Relaxed crystal structures

In2SeS2 (P-3m1), relaxed in r2SCAN+rVV10:
{"group": "P-3m1", "cell": {"a": 3.854, "c": 9.187}, "sites": [["Se", "1a", 0, 0, 0], ["In", "2d", "1/3", "2/3", 0.2049], ["S", "2d", "1/3", "2/3", 0.665]]}

MgIn2S4 (R-3m), relaxed in r2SCAN+rVV10:
{"group": "R-3m", "cell": {"a": 3.77, "c": 36.245}, "sites": [["Mg", "3a", 0, 0, 0], ["In", "6c", 0, 0, 0.7568], ["S", "6c", 0, 0, 0.3737], ["S", "6c", 0, 0, 0.1242]]}

MgIn2S4 (C2/m), relaxed in r2SCAN+rVV10:
{"group": "C2/m", "cell": {"a": 6.778, "b": 3.683, "c": 12.2, "beta": 97.01}, "sites": [["Mg", "2a", 0, 0, 0], ["In", "4i", 0.7944, 0, 0.2737], ["S", "4i", 0.3408, 0, 0.1184], ["S", "4i", 0.1367, 0, 0.3737]]}

MgSe (P63/mmc), relaxed in r2SCAN+rVV10:
{"group": "P6_3/mmc", "cell": {"a": 3.85, "c": 18.985}, "sites": [["Mg", "2a", 0, 0, 0], ["Mg", "4f", "1/3", "2/3", 0.6657], ["Se", "2b", 0, 0, 0.25], ["Se", "4f", "1/3", "2/3", 0.083]]}

Mg3Se2S (P63/mmc), relaxed in r2SCAN+rVV10:
{"group": "P6_3/mmc", "cell": {"a": 3.781, "c": 18.781}, "sites": [["Mg", "2a", 0, 0, 0], ["Mg", "4f", "1/3", "2/3", 0.6689], ["S", "2b", 0, 0, 0.25], ["Se", "4f", "1/3", "2/3", 0.0847]]}

Mg2SeS (R-3m), relaxed in r2SCAN+rVV10:
{"group": "R-3m", "cell": {"a": 3.743, "c": 37.429}, "sites": [["Mg", "3a", 0, 0, 0], ["Mg", "3b", 0, 0, 0.5], ["Mg", "6c", 0, 0, 0.4186], ["Se", "6c", 0, 0, 0.7094], ["S", "6c", 0, 0, 0.1261]]}

Mg4Se3S (R3m), relaxed in r2SCAN+rVV10:
{"group": "R3m", "cell": {"a": 3.8, "c": 37.596}, "sites": [["Mg", "3a", 0, 0, 0], ["Mg", "3a", 0, 0, 0.4115], ["Mg", "3a", 0, 0, 0.4969], ["Mg", "3a", 0, 0, 0.5824], ["S", "3a", 0, 0, 0.7058], ["Se", "3a", 0, 0, 0.121], ["Se", "3a", 0, 0, 0.8729], ["Se", "3a", 0, 0, 0.2911]]}

Mg4Se3S (R-3m), relaxed in r2SCAN+rVV10:
{"group": "R-3m", "cell": {"a": 3.811, "c": 37.338}, "sites": [["S", "3a", 0, 0, 0], ["Se", "3b", 0, 0, 0.5], ["Se", "6c", 0, 0, 0.7485], ["Mg", "6c", 0, 0, 0.3727], ["Mg", "6c", 0, 0, 0.1242]]}

Mg4Se3S (P63/mmc), relaxed in r2SCAN+rVV10:
{"group": "P6_3/mmc", "cell": {"a": 8.873, "c": 5.51}, "sites": [["Mg", "2d", "1/3", "2/3", 0.75], ["Mg", "6h", 0.1721, 0.3442, 0.25], ["S", "2c", "1/3", "2/3", 0.25], ["Se", "6h", 0.8331, 0.6662, 0.25]]}
